Relaxed structures: I4/mcm Mo2B(001) on F-43m AlP(100)

1 cell of Mo2B(001) on 2 of AlP(100), with [100] along [001]; the film is strained by −1.3% and −1.3% in the plane and +1.0% along its normal. The learned potential PET-MAD placed the film on the substrate, for up to three pairs of terminations. DFT then relaxed up to 6 Å on each side of the interface, with the rest of the substrate held and the rest of the film rigid, and the same atoms of each slab alone.

The interface (14 Al, 10 B, 20 Mo and 14 P atoms), relaxed in r2SCAN+rVV10:
58
Lattice="3.8633 3.8633 0 -3.8633 3.8633 0 0 0 44.8" pbc="T T F"
P -1.93 3.85 7.005
Al -3.37 3.862 8.697
Al -0.495 3.865 8.701
P 0.002 1.931 9.969
P -0.004 5.797 9.972
Al 1.933 5.763 11.348
Al 1.932 1.963 11.352
P -1.931 3.861 12.689
P 1.931 3.864 12.728
Al 0 0 14.069
Al 0 3.863 14.069
P 0 1.932 15.435
P 0 5.795 15.435
Al -1.932 1.932 16.801
Al 1.932 1.932 16.801
P -1.932 3.863 18.167
P 1.932 3.863 18.167
Al 0 0 19.533
Al 0 3.863 19.533
P -0.001 1.932 20.868
P -0.001 5.795 20.926
Al -1.889 1.919 22.265
Al 1.887 1.944 22.264
P -1.933 3.864 23.622
P 1.932 3.863 23.639
Al -0.025 4.137 24.993
Al 0.024 7.451 24.996
P -0.01 1.931 26.02
B -0.01 5.793 26.598
Mo -1.882 2.509 27.576
Mo 0.586 3.805 27.587
Mo 3.257 3.918 27.586
Mo -2.001 5.215 27.577
B -0.01 5.793 28.565
B -0.011 1.93 28.964
Mo 1.988 2.526 29.925
Mo -3.263 3.802 29.933
Mo -0.621 3.92 29.934
Mo 1.854 5.196 29.925
B -0.01 1.93 30.942
B -0.011 5.792 31.328
Mo -1.863 2.543 32.329
Mo 0.605 3.782 32.331
Mo 3.238 3.942 32.328
Mo -2.023 5.178 32.33
B -0.011 5.792 33.307
B -0.012 1.929 33.75
Mo 1.988 2.541 34.736
Mo -3.263 3.792 34.737
Mo -0.624 3.928 34.737
Mo 1.853 5.179 34.736
B -0.012 1.928 35.749
B -0.012 5.792 36.059
Mo -1.885 2.513 37.083
Mo 0.574 3.803 37.082
Mo 3.261 3.919 37.084
Mo -2.004 5.199 37.083
B -0.017 5.791 37.818

The strained slab of I4/mcm Mo2B(001) alone (10 B and 20 Mo atoms), relaxed in r2SCAN+rVV10:
30
Lattice="3.8633 3.8633 0 -3.8633 3.8633 0 0 0 24" pbc="T T F"
B -0.013 5.794 6.492
Mo -1.885 2.528 7.253
Mo 0.585 3.803 7.253
Mo 3.253 3.921 7.253
Mo -2.004 5.196 7.253
B -0.013 5.794 8.306
B -0.013 1.931 8.593
Mo 1.98 2.53 9.601
Mo -3.277 3.802 9.601
Mo -0.612 3.922 9.601
Mo 1.859 5.195 9.601
B -0.012 1.931 10.611
B -0.013 5.793 11.012
Mo -1.865 2.544 11.999
Mo 0.603 3.783 12.002
Mo 3.236 3.943 11.999
Mo -2.025 5.179 12.001
B -0.013 5.793 12.977
B -0.014 1.93 13.42
Mo 1.986 2.542 14.406
Mo -3.265 3.793 14.408
Mo -0.626 3.929 14.407
Mo 1.852 5.18 14.406
B -0.013 1.929 15.419
B -0.014 5.793 15.729
Mo -1.887 2.514 16.753
Mo 0.573 3.804 16.753
Mo 3.259 3.92 16.754
Mo -2.006 5.2 16.754
B -0.019 5.792 17.488

The interface (14 Al, 10 B, 20 Mo and 14 P atoms), relaxed in r2SCAN+rVV10:
58
Lattice="3.8633 3.8633 0 -3.8633 3.8633 0 0 0 44.8" pbc="T T F"
P -1.93 3.85 7.107
Al -3.37 3.862 8.799
Al -0.495 3.865 8.803
P 0.002 1.931 10.071
P -0.004 5.797 10.074
Al 1.933 5.763 11.45
Al 1.932 1.963 11.454
P -1.931 3.861 12.791
P 1.931 3.864 12.83
Al 0 0 14.171
Al 0 3.863 14.171
P 0 1.932 15.537
P 0 5.795 15.537
Al -1.932 1.932 16.903
Al 1.932 1.932 16.903
P -1.932 3.863 18.269
P 1.932 3.863 18.269
Al 0 0 19.635
Al 0 3.863 19.635
P -0.034 1.93 20.979
P 0.014 5.797 21.022
Al 1.89 1.926 22.319
Al -1.907 1.937 22.417
P 1.967 3.804 23.727
P -1.899 3.925 23.75
Al 0.05 7.47 25.131
Al 0.078 4.063 25.164
P -0.863 2.001 26.101
Mo 0.918 5.566 27.445
Mo -1.506 4.118 27.607
Mo 0.972 2.769 27.652
Mo 3.539 4.125 27.699
B -1.01 2.187 28.724
B -0.976 6.065 28.845
Mo -0.372 4.103 29.926
Mo 0.916 1.587 29.969
Mo 2.237 4.182 29.982
Mo 0.993 6.684 29.956
B -0.973 6.072 31.005
B -0.976 2.213 31.322
Mo 1.012 2.834 32.369
Mo 3.506 4.079 32.356
Mo -1.587 4.202 32.359
Mo 0.893 5.457 32.37
B -0.975 2.207 33.366
B -0.976 6.071 33.714
Mo 0.914 1.601 34.759
Mo -0.37 4.095 34.759
Mo 2.282 4.182 34.759
Mo 1 6.676 34.757
B -0.975 6.07 35.904
B -0.975 2.208 36.009
Mo 0.959 2.82 37.127
Mo -1.59 4.144 37.128
Mo 3.503 4.137 37.126
Mo 0.954 5.455 37.127
B -0.976 2.206 37.846
B -0.976 6.071 37.823

The strained slab of I4/mcm Mo2B(001) alone (10 B and 20 Mo atoms), relaxed in r2SCAN+rVV10:
30
Lattice="3.8633 3.8633 0 -3.8633 3.8633 0 0 0 24" pbc="T T F"
Mo 0.874 3.028 6.909
Mo 3.305 4.213 6.909
Mo -1.807 4.461 6.909
Mo 0.625 5.645 6.909
B -1.182 2.406 7.755
B -1.182 6.269 8.23
Mo 0.68 1.804 9.213
Mo -0.581 4.268 9.212
Mo 2.079 4.405 9.212
Mo 0.818 6.87 9.213
B -1.183 6.268 10.245
B -1.183 2.405 10.61
Mo 0.812 3.023 11.618
Mo 3.299 4.274 11.618
Mo -1.8 4.399 11.618
Mo 0.686 5.65 11.618
B -1.182 2.405 12.618
B -1.183 6.269 12.966
Mo 0.707 1.799 14.011
Mo -0.578 4.293 14.011
Mo 2.075 4.38 14.011
Mo 0.793 6.874 14.009
B -1.182 6.267 15.156
B -1.182 2.405 15.261
Mo 0.752 3.018 16.379
Mo -1.797 4.341 16.38
Mo 3.296 4.335 16.378
Mo 0.747 5.653 16.379
B -1.183 2.404 17.099
B -1.183 6.268 17.075

The interface (14 Al, 10 B, 20 Mo and 14 P atoms), relaxed in r2SCAN+rVV10:
58
Lattice="3.8633 3.8633 0 -3.8633 3.8633 0 0 0 43.2" pbc="T T F"
P -1.929 3.616 7.227
P 1.932 4.116 7.228
Al -1.928 5.798 7.255
Al -3.862 3.863 8.636
Al 0 3.86 8.638
P 0.017 1.929 10.028
P -0.017 5.794 10.026
Al -1.929 5.796 11.403
Al 1.932 5.794 11.378
P -1.932 3.863 12.755
P 1.932 3.863 12.755
Al 0 0 14.121
Al 0 3.863 14.121
P 0 1.932 15.487
P 0 5.795 15.487
Al -1.932 1.932 16.853
Al 1.932 1.932 16.853
P -1.932 3.863 18.219
P 1.932 3.863 18.219
Al 0.002 3.899 19.57
Al 0.002 7.698 19.59
P 0.019 1.951 20.882
P 0.022 5.779 21.011
Al 1.873 1.936 22.311
Al -1.818 1.972 22.319
P -2.218 3.84 23.692
P 2.131 3.86 23.701
Al 0.073 4.936 24.175
Mo -0.107 7.135 25.527
Mo -1.409 1.873 25.669
Mo 1.057 3.109 25.882
Mo -1.561 4.44 25.987
B 0.462 5.198 26.684
B 0.385 1.268 27.073
Mo -2.813 3.153 28.101
Mo 2.304 4.562 28.067
Mo -0.185 3.299 28.15
Mo -1.434 5.823 28.152
B 0.441 1.284 29.134
B 0.455 5.153 29.515
Mo -1.425 1.897 30.517
Mo 1.071 3.159 30.535
Mo -1.547 4.532 30.513
Mo -0.173 7.151 30.517
B 0.442 5.152 31.524
B 0.441 1.29 31.871
Mo -2.817 3.176 32.917
Mo -0.165 3.264 32.916
Mo 2.331 4.546 32.917
Mo -1.446 5.758 32.915
B 0.442 1.288 34.061
B 0.443 5.153 34.167
Mo -1.487 1.902 35.284
Mo 1.057 3.219 35.284
Mo -1.492 4.537 35.285
Mo -0.173 7.089 35.285
B 0.441 1.289 35.98
B 0.441 5.151 36.004
